Relaxed point defects in AgSbSe (Pnma)

Each is one defect in a periodic cell, named by the atoms that it adds and removes. Nearby atoms may have rearranged, and its site needn't be the most stable one. Unless it was free, the lattice is the bulk crystal's, which may come from another functional.

One interstitial H atom (Ag16HSb16Se16, charge +1), loosely relaxed in r2SCAN+rVV10:
49
Lattice="0 8.5897 -6.3514 0 -8.5897 -6.3514 -12.7042 0 0" pbc="T T T"
Sb -6.1 1.11 -11.798
Se -2.196 1.067 -11.559
Se -8.563 1.316 -10.832
Sb -12.577 1.087 -10.472
H -8.492 0.018 -10
Ag -4.202 -3.198 -9.852
Ag -4.187 1.114 -9.851
Ag -8.529 3.394 -9.101
Ag -8.595 -1.689 -8.834
Sb -0.222 -5.357 -8.56
Sb -0.258 -1.068 -8.586
Sb -0.251 3.242 -8.585
Se -4.189 -5.343 -8.352
Se -4.196 -1.042 -8.363
Se -4.198 3.251 -8.348
Se -10.563 -5.334 -7.537
Se -10.64 -0.985 -7.469
Se -10.605 3.237 -7.544
Sb -6.537 -5.299 -7.321
Sb -6.507 -1.038 -7.259
Sb -6.534 3.263 -7.288
Ag -2.177 -5.352 -6.669
Ag -2.187 -1.06 -6.673
Ag -2.181 3.225 -6.672
Ag -2.169 7.494 -6.694
Ag -10.701 -7.509 -6.069
Ag -10.675 5.396 -6.072
Ag -10.592 -3.182 -6.041
Ag -10.56 1.17 -5.952
Sb -6.145 -3.189 -5.367
Sb -6.177 1.129 -5.368
Sb -6.15 5.415 -5.398
Se -2.184 -3.207 -5.175
Se -2.185 1.084 -5.177
Se -2.181 5.372 -5.171
Se -8.567 5.344 -4.476
Se -8.532 -3.187 -4.401
Se -8.523 1.102 -4.328
Sb -12.539 -3.211 -4.139
Sb -12.552 1.094 -4.12
Sb -12.545 5.372 -4.118
Ag -4.184 -3.184 -3.48
Ag -4.202 1.102 -3.508
Ag -8.527 -1.063 -2.851
Ag -8.524 3.273 -2.843
Sb -0.227 -1.066 -2.238
Se -4.203 -1.03 -1.994
Se -10.576 -1.053 -1.209
Sb -6.558 -1.056 -0.976

One interstitial H atom (Ag16HSb16Se16, charge -1), loosely relaxed in r2SCAN+rVV10:
49
Lattice="0 8.5897 -6.3514 0 -8.5897 -6.3514 -12.7042 0 0" pbc="T T T"
Sb -6.156 1.124 -11.753
Se -2.195 1.164 -11.566
Se -8.424 0.92 -10.556
Sb -12.597 1.034 -10.448
Ag -4.194 1.089 -9.863
Ag -4.233 -3.289 -9.827
Ag -8.528 3.205 -9.266
Ag -8.502 -1.288 -9.108
Sb -12.5 -5.368 -8.658
Sb -0.291 -1.159 -8.594
Sb -0.233 3.232 -8.579
Se -4.263 -1.076 -8.378
Se -4.239 3.232 -8.339
Se -4.054 -5.357 -8.241
Se -10.627 -1.088 -7.582
Se -10.57 3.239 -7.578
Sb -6.494 -5.359 -7.433
Sb -6.593 3.224 -7.305
Sb -6.564 -1.089 -7.237
Se -9.893 -5.386 -6.856
Ag -1.797 -5.371 -6.896
Ag -2.237 -1.153 -6.689
Ag -2.186 3.226 -6.666
Ag -2.225 7.593 -6.706
Ag -10.683 1.073 -6.082
Ag -10.704 5.406 -6.074
H -8.749 -5.393 -5.859
Ag -10.538 -3.026 -5.858
Ag -10.54 -7.75 -5.814
Sb -6.153 -3.264 -5.392
Sb -6.23 1.109 -5.355
Sb -6.23 5.334 -5.349
Se -2.189 -3.32 -5.213
Se -2.29 1.027 -5.244
Se -2.301 5.422 -5.242
Se -8.632 1.112 -4.42
Se -8.638 5.31 -4.431
Se -8.434 -3.101 -4.218
Sb -12.625 1.145 -4.201
Sb -12.639 5.316 -4.19
Sb -12.585 -3.17 -4.109
Ag -4.184 -3.212 -3.506
Ag -4.224 1.175 -3.487
Ag -8.477 -0.907 -2.774
Ag -8.667 3.213 -2.828
Sb -0.274 -0.975 -2.254
Se -4.256 -1.042 -2.033
Se -10.61 -1.043 -1.243
Sb -6.555 -1.064 -0.887

One interstitial H atom (Ag16HSb16Se16, atomic moments summing to 0.6 μB), loosely relaxed in r2SCAN+rVV10:
49
Lattice="0 8.5897 -6.3514 0 -8.5897 -6.3514 -12.7042 0 0" pbc="T T T"
Se -2.136 1.084 -11.54
Sb -6.112 1.507 -11.43
Se -8.567 1.015 -10.734
Sb -12.479 1.047 -10.511
Ag -4.228 -3.287 -9.952
Ag -3.984 0.996 -9.691
Ag -8.507 -1.123 -9.238
Ag -8.616 3.151 -9.181
Sb -0.182 -5.388 -8.59
Sb -0.188 -1.084 -8.583
Sb -0.207 3.184 -8.588
Se -4.161 -5.404 -8.405
Se -4.193 -1.196 -8.341
Se -4.175 3.228 -8.309
Se -10.534 -5.362 -7.556
Se -10.538 -1.077 -7.555
Se -10.598 3.235 -7.476
Sb -6.509 -5.349 -7.363
Sb -6.564 -1.015 -7.341
Sb -6.567 3.23 -7.342
Ag -2.157 -5.357 -6.713
Ag -2.147 -1.092 -6.693
Ag -2.139 3.225 -6.653
Ag -2.187 7.534 -6.711
Ag -10.542 -7.547 -6.116
Ag -10.571 -3.215 -6.037
Ag -10.546 1.054 -6.025
Ag -10.545 5.42 -6.01
Sb -6.182 -3.172 -5.482
Sb -6.194 5.393 -5.464
Sb -6.153 1.105 -5.422
Se -2.184 -3.236 -5.175
Se -2.157 1.053 -5.185
Se -2.144 5.388 -5.189
Se -8.517 -3.314 -4.399
Se -8.502 0.996 -4.376
Se -8.515 5.305 -4.359
H -6.239 -5.546 -4.188
Sb -12.535 -3.247 -4.142
Sb -12.513 1.044 -4.142
Sb -12.508 5.363 -4.134
Ag -4.253 -3.267 -3.534
Ag -4.198 1.008 -3.518
Ag -8.438 -1.187 -2.898
Ag -8.492 3.137 -2.872
Sb -0.205 -1.1 -2.238
Se -4.253 -1.122 -2
Se -10.533 -1.102 -1.261
Sb -6.58 -1.017 -0.933

One interstitial Cl atom (Ag16ClSb16Se16, charge -1), loosely relaxed in r2SCAN+rVV10:
49
Lattice="0 8.5897 -6.3514 0 -8.5897 -6.3514 -12.7042 0 0" pbc="T T T"
Sb -6.216 1.065 -11.71
Se -2.098 1.11 -11.254
Se -8.619 1.105 -10.784
Sb -12.435 0.921 -10.198
Ag -4.214 -3.316 -9.866
Ag -4.262 1.026 -9.798
Ag -8.67 -0.96 -9.151
Ag -8.639 3.173 -9.156
Se -10.374 -5.289 -8.433
Sb -0.382 -1.227 -8.392
Se -4.272 3.234 -8.363
Sb -0.124 3.215 -8.413
Se -4.26 -1.162 -8.349
Se -4.07 -5.353 -8.219
Se -10.664 -1.136 -7.458
Sb -6.47 -5.365 -7.288
Sb -6.618 -1.095 -7.334
Se -10.503 3.248 -7.305
Sb -6.616 3.225 -7.313
Ag -2.218 3.218 -6.718
Ag -10.062 -7.169 -6.616
Ag -1.994 -5.417 -6.564
Ag -10.146 -3.5 -6.48
Ag -2.368 -1.285 -6.514
Ag -2.345 7.726 -6.548
Ag -10.588 1.002 -5.946
Ag -10.568 5.487 -5.911
Cl -11.891 -5.421 -5.531
Sb -6.133 5.418 -5.466
Sb -6.216 -3.201 -5.361
Sb -6.153 1.044 -5.447
Se -2.271 1.024 -5.259
Se -2.283 5.423 -5.272
Se -2.099 -3.309 -4.933
Se -8.589 -3.283 -4.373
Se -8.472 0.927 -4.374
Se -8.439 5.499 -4.364
Sb -12.643 1.005 -4.176
Sb -12.659 5.443 -4.181
Sb -12.44 -3.104 -3.874
Ag -4.248 -3.152 -3.46
Ag -4.217 1.21 -3.521
Ag -7.974 3.203 -3.205
Ag -8.678 -1.185 -2.784
Sb -0.222 3.227 -2.409
Sb -0.37 -0.945 -2.068
Se -4.251 -0.959 -2.019
Se -10.669 -0.982 -1.096
Sb -6.603 -1.03 -0.994

One interstitial Cl atom (Ag16ClSb16Se16, charge +1), loosely relaxed in r2SCAN+rVV10:
49
Lattice="0 8.5897 -6.3514 0 -8.5897 -6.3514 -12.7042 0 0" pbc="T T T"
Cl -8.481 0.602 -11.708
Se -2.172 1.031 -11.464
Sb -12.407 1.037 -10.484
Ag -4.249 1.175 -9.89
Ag -3.992 -3.102 -9.745
Se -9.599 1.828 -9.287
Ag -8.704 -0.783 -8.945
Ag -8.27 4.095 -8.915
Sb -0.205 -1.191 -8.659
Sb -0.173 -5.407 -8.611
Sb -0.315 3.118 -8.592
Se -4.161 -5.353 -8.398
Se -4.125 -0.921 -8.335
Se -4.262 3.292 -8.338
Se -10.484 -5.527 -7.663
Sb -6.523 -5.274 -7.387
Se -10.712 -1.404 -7.378
Sb -6.493 -0.95 -7.361
Se -10.649 2.968 -7.427
Sb -6.482 3.409 -7.069
Ag -2.134 -5.541 -6.742
Ag -2.098 -1.208 -6.684
Ag -2.235 3.114 -6.685
Ag -2.119 7.496 -6.585
Ag -11.006 -7.737 -6.424
Ag -10.313 5.321 -5.954
Ag -10.606 -3.623 -5.942
Ag -10.549 0.732 -5.907
Sb -6.087 -7.439 -5.533
Sb -6.103 -3.117 -5.504
Sb -6.145 1.11 -5.36
Sb -6.003 5.597 -5.26
Se -2.153 -3.375 -5.247
Se -2.118 0.96 -5.222
Se -2.116 5.269 -5.21
Se -8.484 -2.957 -4.553
Se -8.504 1.171 -4.347
Sb -12.451 5.264 -4.222
Se -8.386 5.674 -4.247
Sb -12.556 -3.327 -4.127
Sb -12.524 0.979 -4.09
Ag -4.179 -3.243 -3.593
Ag -4.127 1.09 -3.547
Ag -8.453 3.406 -2.973
Ag -8.362 -0.955 -2.809
Sb -0.229 -1.202 -2.219
Se -3.977 -1.097 -2.106
Se -10.51 -1.349 -1.344
Sb -6.294 -1.042 -1.056

One interstitial Li atom (Ag16LiSb16Se16, charge -1), loosely relaxed in r2SCAN+rVV10:
49
Lattice="0 8.5897 -6.3514 0 -8.5897 -6.3514 -12.7042 0 0" pbc="T T T"
Sb -6.261 1.061 -11.557
Se -2.303 1.099 -11.438
Se -8.724 1.046 -10.673
Sb -12.584 1.126 -10.562
Ag -4.032 -3.093 -10.093
Ag -4.271 0.993 -9.685
Ag -8.617 -1.186 -9.185
Ag -8.535 3.222 -9.144
Sb -0.182 -1.091 -8.697
Sb -0.224 3.222 -8.573
Sb -0.635 -5.355 -8.429
Se -4.256 -1.211 -8.285
Se -4.167 3.242 -8.315
Se -10.468 -5.361 -7.782
Se -10.613 -0.987 -7.49
Se -10.587 3.232 -7.507
Sb -6.624 -1.156 -7.272
Sb -6.526 3.229 -7.295
Sb -5.916 -5.384 -7.07
Ag -2.08 -1.317 -6.806
Ag -2.057 7.746 -6.807
Ag -2.155 3.208 -6.583
Ag -3.047 -5.367 -6.499
Ag -10.683 -7.437 -6.211
Ag -10.68 -3.288 -6.21
Li -8.73 -5.366 -5.853
Ag -10.492 1.13 -5.908
Ag -10.47 5.336 -5.905
Se -1.963 0.893 -5.394
Sb -6.16 1.042 -5.419
Sb -6.15 5.402 -5.407
Se -1.968 5.536 -5.402
Sb -6.261 -3.203 -5.233
Se -2.3 -3.25 -5.073
Se -8.718 -3.2 -4.332
Se -8.44 1.205 -4.258
Sb -12.578 -3.273 -4.211
Se -8.43 5.214 -4.247
Sb -12.499 1.226 -4.069
Sb -12.496 5.231 -4.086
Ag -4.045 0.953 -3.756
Ag -4.289 -3.102 -3.345
Ag -8.575 -0.979 -2.826
Se -3.178 3.226 -2.777
Ag -8.03 3.198 -2.402
Sb -0.156 -1.061 -2.341
Se -4.238 -0.91 -1.928
Se -10.582 -1.144 -1.144
Sb -6.602 -0.983 -0.907

One interstitial Na atom (Ag16NaSb16Se16, charge -1), relaxed in r2SCAN+rVV10:
49
Lattice="0 8.5897 -6.3514 0 -8.5897 -6.3514 -12.7042 0 0" pbc="T T T"
Sb -6.26 1.045 -11.53
Se -2.293 1.095 -11.43
Se -8.732 0.973 -10.63
Sb -12.581 1.139 -10.545
Ag -4.044 -3.092 -10.094
Ag -4.255 0.986 -9.674
Ag -8.597 -1.232 -9.148
Ag -8.567 3.217 -9.14
Sb -0.181 -1.093 -8.701
Sb -0.241 3.226 -8.553
Sb -0.635 -5.356 -8.443
Se -4.252 -1.22 -8.279
Se -4.17 3.243 -8.315
Se -10.498 -5.358 -7.896
Se -10.617 -0.992 -7.487
Se -10.604 3.233 -7.493
Sb -6.616 -1.169 -7.253
Sb -6.534 3.231 -7.306
Sb -5.834 -5.382 -7.062
Ag -2.075 -1.334 -6.811
Ag -2.051 7.749 -6.807
Ag -2.176 3.202 -6.563
Ag -2.997 -5.369 -6.499
Ag -10.767 -7.414 -6.251
Ag -10.754 -3.3 -6.253
Na -8.664 -5.37 -5.88
Ag -10.505 1.123 -5.906
Ag -10.48 5.347 -5.905
Se -1.971 0.877 -5.4
Sb -6.165 1.049 -5.425
Sb -6.152 5.401 -5.414
Se -1.982 5.541 -5.407
Sb -6.255 -3.189 -5.199
Se -2.285 -3.253 -5.066
Se -8.723 -3.128 -4.283
Se -8.447 1.219 -4.271
Se -8.434 5.204 -4.262
Sb -12.566 -3.284 -4.199
Sb -12.513 1.222 -4.073
Sb -12.51 5.233 -4.095
Ag -4.054 0.951 -3.767
Ag -4.264 -3.089 -3.333
Ag -8.562 -0.93 -2.794
Se -3.202 3.223 -2.788
Ag -7.944 3.202 -2.463
Sb -0.154 -1.061 -2.344
Se -4.231 -0.896 -1.922
Se -10.587 -1.132 -1.136
Sb -6.592 -0.972 -0.894

One interstitial F atom (Ag16FSb16Se16, charge +1), loosely relaxed in r2SCAN+rVV10:
49
Lattice="0 8.5897 -6.3514 0 -8.5897 -6.3514 -12.7042 0 0" pbc="T T T"
Sb -5.431 1.046 -11.912
Se -1.978 1.093 -11.519
F -6.819 0.935 -10.54
Se -9.622 1.047 -10.35
Sb -12.23 1.107 -10.281
Ag -4.165 -3.197 -9.992
Ag -3.739 1.02 -9.573
Ag -8.754 -1.077 -9.107
Ag -8.758 3.154 -9.085
Sb -0.223 -5.371 -8.63
Se -4.213 -5.348 -8.469
Sb -0.222 -1.056 -8.461
Sb -0.236 3.244 -8.452
Se -4.258 3.268 -8.38
Se -4.256 -1.176 -8.334
Se -10.537 -5.295 -7.687
Sb -6.647 -1.071 -7.373
Sb -6.629 3.183 -7.364
Sb -6.519 -5.427 -7.32
Se -10.66 -1.24 -7.283
Se -10.677 3.372 -7.275
Ag -2.217 -5.502 -6.779
Ag -2.197 7.665 -6.752
Ag -2.258 -1.136 -6.602
Ag -2.284 3.282 -6.612
Ag -10.498 -7.531 -6.427
Ag -10.485 1.065 -6.082
Ag -10.531 -3.441 -5.872
Ag -10.539 5.579 -5.871
Sb -6.165 -3.232 -5.474
Sb -6.143 5.352 -5.48
Sb -6.16 1.047 -5.448
Se -2.134 -3.349 -5.25
Se -2.143 1.079 -5.229
Se -2.123 5.487 -5.248
Se -8.486 1.041 -4.361
Se -8.445 -3.359 -4.311
Se -8.44 5.458 -4.33
Sb -12.494 1.083 -4.195
Sb -12.546 -3.28 -4.092
Sb -12.538 5.444 -4.078
Ag -4.177 -3.274 -3.646
Ag -4.185 1.055 -3.571
Ag -8.44 3.243 -2.95
Ag -8.442 -1.154 -2.921
Sb -0.236 -1.058 -2.294
Se -4.159 -1.133 -2.128
Se -10.555 -1.168 -1.341
Sb -6.473 -1.044 -0.996

One interstitial F atom (Ag16FSb16Se16, atomic moments summing to 0.7 μB), loosely relaxed in r2SCAN+rVV10:
49
Lattice="0 8.5897 -6.3514 0 -8.5897 -6.3514 -12.7042 0 0" pbc="T T T"
Sb -5.421 1.061 -11.853
Se -2.115 1.066 -11.522
Sb -12.186 1.074 -10.469
F -6.778 0.966 -10.439
Se -9.563 1.048 -10.341
Ag -4.204 -3.224 -9.985
Ag -3.716 1.051 -9.462
Ag -8.728 -1.095 -9.121
Ag -8.722 3.173 -9.099
Sb -0.225 -5.377 -8.6
Sb -0.197 -1.001 -8.538
Sb -0.206 3.149 -8.545
Se -4.231 -5.365 -8.444
Se -4.246 -1.194 -8.331
Se -4.24 3.311 -8.345
Se -10.525 -5.264 -7.687
Sb -6.638 -1.077 -7.377
Sb -6.623 3.189 -7.366
Sb -6.538 -5.448 -7.293
Se -10.658 -1.211 -7.323
Se -10.673 3.351 -7.323
Ag -2.223 -5.478 -6.742
Ag -2.193 -1.105 -6.665
Ag -2.194 3.245 -6.66
Ag -2.215 7.602 -6.735
Ag -10.36 -7.52 -6.474
Ag -10.521 1.073 -6.067
Ag -10.565 -3.396 -5.872
Ag -10.578 5.544 -5.877
Sb -6.183 -3.223 -5.478
Sb -6.163 1.05 -5.456
Sb -6.168 5.353 -5.482
Se -2.155 -3.298 -5.246
Se -2.154 1.069 -5.204
Se -2.145 5.431 -5.228
Se -8.494 1.049 -4.378
Se -8.471 -3.328 -4.321
Se -8.47 5.431 -4.347
Sb -12.509 1.073 -4.16
Sb -12.567 -3.279 -4.085
Sb -12.558 5.424 -4.066
Ag -4.209 -3.249 -3.646
Ag -4.204 1.058 -3.566
Ag -8.424 -1.131 -2.917
Ag -8.427 3.234 -2.935
Sb -0.231 -1.074 -2.261
Se -4.207 -1.118 -2.102
Se -10.535 -1.184 -1.337
Sb -6.511 -1.009 -0.953

One interstitial F atom (Ag32FSb32Se32, charge -1), relaxed in r2SCAN+rVV10:
97
Lattice="0 8.5897 12.7028 0 8.5897 -12.7028 -12.7042 8.5897 0" pbc="T T T"
Se -2.129 9.609 -11.509
Se -8.466 13.951 -10.728
Sb -12.431 18.385 -10.575
Ag -4.132 9.649 -9.808
Ag -8.589 16.105 -9.241
Sb -0.251 7.587 -8.673
Se -4.2 11.819 -8.344
Se -10.613 16.108 -7.586
Sb -6.558 11.813 -7.324
Sb -6.597 16.122 -7.331
Ag -2.112 7.468 -6.705
Ag -2.142 11.805 -6.662
Ag -10.525 13.987 -6.076
Ag -10.505 18.215 -6.06
Sb -6.117 9.644 -5.445
Sb -6.116 13.98 -5.448
Se -2.131 5.36 -5.157
Se -2.133 9.636 -5.191
Se -2.131 13.981 -5.193
Se -8.466 9.633 -4.409
Se -8.464 13.985 -4.41
Se -8.479 18.249 -4.361
Sb -12.486 18.244 -4.159
Sb -12.486 22.559 -4.156
Sb -12.475 13.928 -4.137
Ag -4.167 5.377 -3.49
Ag -4.158 9.669 -3.508
Ag -4.157 13.973 -3.512
Ag -8.487 11.807 -2.976
Ag -8.527 16.095 -2.869
Ag -8.542 20.388 -2.864
Sb -0.212 7.509 -2.259
Sb -0.221 11.81 -2.269
Sb -0.198 3.222 -2.196
Se -4.222 7.528 -2.003
Se -4.22 11.818 -2.023
Se -4.221 16.105 -2
Se -10.486 11.82 -1.306
Se -10.573 16.158 -1.206
Se -10.587 20.407 -1.201
Sb -6.569 11.811 -0.982
Sb -6.563 7.517 -0.943
Sb -6.563 16.108 -0.944
Sb -6.568 20.401 -0.939
Ag -2.174 11.802 -0.352
Ag -2.164 7.529 -0.334
Ag -2.165 16.081 -0.329
Ag -2.262 3.214 -0.25
Ag -10.391 9.67 0.197
Ag -10.395 13.973 0.204
Ag -10.541 18.287 0.336
Ag -10.544 22.531 0.338
Sb -6.103 9.677 0.931
Sb -6.104 13.944 0.929
Sb -6.104 5.37 0.956
F -12.561 11.811 0.982
Sb -6.104 18.252 0.956
Se -2.131 5.42 1.192
Se -2.121 9.68 1.16
Se -2.121 13.93 1.159
Se -8.456 9.661 1.966
Se -8.455 13.941 1.967
Se -8.466 18.242 1.974
Sb -12.435 13.825 2.126
Sb -12.496 18.239 2.244
Sb -12.496 22.562 2.246
Ag -4.129 5.403 2.895
Ag -4.133 9.665 2.856
Ag -4.134 13.977 2.854
Ag -8.574 11.799 3.466
Ag -8.589 16.083 3.462
Ag -8.544 20.39 3.47
Sb -0.253 7.444 4.025
Sb -0.221 11.811 4.119
Sb -0.177 3.221 4.159
Se -4.224 11.818 4.35
Se -4.227 7.548 4.38
Se -4.23 16.089 4.38
Se -10.616 16.106 5.115
Se -10.539 11.817 5.209
Se -10.568 20.404 5.153
Sb -6.578 11.81 5.383
Sb -6.598 16.091 5.376
Ag -2.109 7.556 5.998
Ag -2.182 11.806 6.032
Ag -10.525 18.233 6.625
Ag -10.501 14.01 6.65
Sb -6.138 9.66 7.283
Sb -6.139 13.958 7.285
Se -2.129 9.668 7.546
Se -8.478 13.948 8.35
Sb -12.474 18.285 8.568
Ag -4.168 9.668 9.21
Ag -8.528 16.105 9.835
Sb -0.214 7.524 10.446
Se -4.231 11.816 10.702
Se -10.574 16.063 11.501

One interstitial Cu atom (Ag16CuSb16Se16, charge -1), loosely relaxed in r2SCAN+rVV10:
49
Lattice="0 8.5897 -6.3514 0 -8.5897 -6.3514 -12.7042 0 0" pbc="T T T"
Sb -6.105 1.171 -11.801
Se -2.133 1.198 -11.622
Se -8.345 0.907 -10.481
Sb -12.571 1.021 -10.446
Ag -4.121 1.067 -9.898
Ag -4.246 -3.455 -9.734
Ag -8.496 -1.402 -9.05
Ag -8.621 3.188 -9.021
Sb -0.349 -1.179 -8.628
Sb -0.269 3.225 -8.595
Se -4.294 -1.102 -8.432
Se -4.259 3.244 -8.42
Se -4.067 -5.341 -7.977
Sb -6.747 -5.348 -7.602
Se -10.675 -1.184 -7.632
Se -10.668 3.248 -7.462
Sb -6.545 3.224 -7.261
Sb -6.556 -1.055 -7.215
Ag -1.581 -5.4 -7.039
Se -9.698 -5.364 -6.812
Ag -2.301 -1.184 -6.695
Ag -2.24 3.217 -6.711
Ag -2.281 7.59 -6.71
Ag -10.739 0.955 -6.142
Ag -10.768 5.549 -6.133
Ag -10.499 -7.667 -5.813
Ag -10.492 -3.063 -5.827
Sb -6.11 -3.314 -5.449
Se -2.116 -3.381 -5.275
Se -2.423 1.021 -5.277
Sb -6.21 1.123 -5.293
Sb -6.219 5.332 -5.304
Se -2.417 5.405 -5.266
Cu -7.959 -5.415 -5.205
Se -8.675 1.076 -4.502
Se -8.683 5.366 -4.519
Sb -0.02 1.085 -4.312
Sb -0.021 5.361 -4.287
Sb -12.557 -3.172 -4.098
Se -8.352 -3.109 -4.136
Ag -4.109 -3.171 -3.568
Ag -4.212 1.357 -3.369
Ag -9.259 3.226 -3.042
Ag -8.476 -0.81 -2.74
Sb -12.309 3.206 -2.479
Sb -0.332 -0.962 -2.288
Se -4.276 -1.013 -2.088
Se -10.654 -0.929 -1.298
Sb -6.542 -1.081 -0.881

One interstitial Cu atom (Ag16CuSb16Se16, charge -3), loosely relaxed in r2SCAN+rVV10:
49
Lattice="0 8.5897 -6.3514 0 -8.5897 -6.3514 -12.7042 0 0" pbc="T T T"
Se -2.139 1.066 -11.5
Sb -12.297 0.983 -10.587
Ag -3.948 -2.992 -10.063
Ag -4.34 1.278 -10.109
Se -9.469 1.049 -10.009
Ag -8.418 -1.155 -9.112
Sb -0.268 3.129 -8.748
Se -3.611 -5.212 -8.634
Sb -0.114 -5.365 -8.463
Sb -0.108 -1.116 -8.52
Se -3.906 -0.842 -8.544
Se -4.284 3.388 -8.456
Ag -8.874 2.96 -8.248
Se -10.233 -5.357 -8.126
Sb -6.019 -5.239 -7.646
Sb -6.264 -1.054 -7.505
Se -10.501 -1.412 -7.405
Sb -6.475 3.27 -7.153
Se -11.128 3.169 -6.957
Ag -2.199 7.711 -6.858
Ag -2.242 3.182 -6.795
Ag -2.147 -1.389 -6.648
Ag -2.143 -5.208 -6.392
Ag -9.709 -3.718 -6.16
Ag -10.084 -6.955 -6.147
Ag -10.475 5.623 -6.109
Ag -10.513 0.769 -6.024
Sb -6.764 -3.292 -5.674
Sb -6.38 -7.015 -5.492
Sb -5.954 0.955 -5.448
Se -1.948 5.434 -5.416
Sb -6.103 5.579 -5.396
Se -2.04 0.995 -5.32
Se -2.273 -3.152 -4.783
Cu -8.316 -5.541 -4.622
Se -8.351 0.815 -4.489
Se -8.464 5.364 -4.397
Sb -12.276 -3.342 -4.256
Sb -12.496 1.053 -4.077
Sb -12.444 5.348 -4.102
Ag -4.789 -3.122 -3.836
Se -9.441 -3.564 -3.523
Ag -3.977 1.054 -3.502
Ag -7.931 3.05 -3.175
Ag -8.519 -1.228 -2.811
Sb -0.137 -1.206 -2.3
Se -4.342 -1.092 -2.026
Se -10.591 -0.769 -1.104
Sb -6.643 -0.818 -0.869

One interstitial Cu atom (Ag16CuSb16Se16, charge -2, atomic moments summing to 0.6 μB), relaxed in r2SCAN+rVV10:
49
Lattice="0 8.5897 -6.3514 0 -8.5897 -6.3514 -12.7042 0 0" pbc="T T T"
Se -2.175 1.013 -11.364
Sb -12.317 1.1 -10.575
Se -9.296 1.175 -10.179
Ag -4.016 -3.146 -9.97
Ag -4.408 1.068 -9.978
Ag -8.57 -1.119 -9.128
Se -3.52 -5.385 -8.656
Sb -0.175 3.237 -8.672
Sb -0.137 -1.03 -8.6
Ag -8.739 3.214 -8.568
Sb -0.207 -5.35 -8.465
Se -4.207 -1.063 -8.383
Se -4.222 3.233 -8.411
Se -10.288 -5.339 -8.233
Sb -5.91 -5.397 -7.608
Se -10.585 -1.323 -7.392
Sb -6.556 -1.213 -7.318
Sb -6.466 3.209 -7.201
Se -10.868 3.235 -7.083
Ag -2.15 -1.282 -6.757
Ag -2.167 3.222 -6.777
Ag -2.151 7.698 -6.78
Ag -2.157 -5.33 -6.338
Ag -10.14 -6.865 -6.21
Ag -10.018 -3.774 -6.231
Ag -10.565 0.859 -5.986
Ag -10.533 5.629 -6.014
Sb -6.379 -7.213 -5.46
Sb -6.419 -3.533 -5.515
Sb -6.095 0.918 -5.417
Se -2.06 1.006 -5.359
Se -2.042 5.44 -5.357
Sb -6.085 5.49 -5.408
Se -2.174 -3.138 -4.951
Cu -8.222 -5.386 -4.882
Se -8.453 0.964 -4.403
Se -8.447 5.406 -4.398
Sb -12.263 -3.245 -4.239
Sb -12.54 1.102 -4.09
Sb -12.515 5.355 -4.101
Se -9.334 -3.309 -3.775
Ag -4.468 -3.218 -3.669
Ag -4.037 0.957 -3.621
Ag -7.863 3.175 -3.1
Ag -8.59 -1.033 -2.689
Sb -0.143 -1.134 -2.273
Se -4.228 -1.112 -2.023
Se -10.632 -0.758 -1.016
Sb -6.554 -0.941 -0.917

One interstitial S atom (Ag16SSb16Se16, charge -2), loosely relaxed in r2SCAN+rVV10:
49
Lattice="0 8.5897 -6.3514 0 -8.5897 -6.3514 -12.7042 0 0" pbc="T T T"
Se -2.212 1.123 -11.563
Sb -6.306 1.37 -11.593
Se -8.595 0.297 -10.788
Sb -12.555 1.054 -10.542
Ag -4.177 -3.065 -10.067
Ag -4.223 1.171 -9.874
Ag -8.725 2.3 -9.022
Ag -8.477 -1.46 -8.872
Se -3.836 -5.291 -8.686
Sb -0.268 -1.109 -8.643
Sb -0.271 3.165 -8.608
Sb -0.059 -5.374 -8.529
Se -4.149 -1 -8.464
Se -4.274 3.258 -8.286
Se -10.379 -5.379 -7.537
Se -10.688 -1.175 -7.504
Se -10.639 3.17 -7.52
Sb -6.077 -5.295 -7.414
Sb -6.664 3.194 -7.296
Sb -6.445 -1.186 -7.179
Ag -2.11 -5.324 -6.73
Ag -2.221 -1.185 -6.724
Ag -2.204 3.158 -6.673
Ag -2.17 7.565 -6.712
Ag -10.511 5.385 -6.095
Ag -10.525 -7.484 -6.007
Ag -10.481 0.984 -6.04
Ag -10.46 -3.348 -5.895
Sb -6.247 5.392 -5.451
Sb -6.189 1.095 -5.417
Se -2.06 5.371 -5.274
Sb -6.208 -3.333 -5.236
Se -2.071 0.987 -5.227
Se -2.22 -3.25 -5.121
Se -8.446 -2.047 -4.884
S -7.806 -5.213 -4.738
Se -8.508 1.34 -4.351
Se -8.557 5.236 -4.368
Sb -12.536 -3.272 -4.151
Sb -12.447 5.344 -4.159
Sb -12.446 1.061 -4.132
Ag -4.167 1.041 -3.636
Ag -4.224 -3.14 -3.381
Ag -8.432 -0.767 -2.642
Ag -8.193 3.298 -2.647
Sb -0.231 -1.098 -2.274
Se -4.238 -0.974 -1.952
Se -10.606 -1.057 -1.211
Sb -6.553 -0.876 -0.778
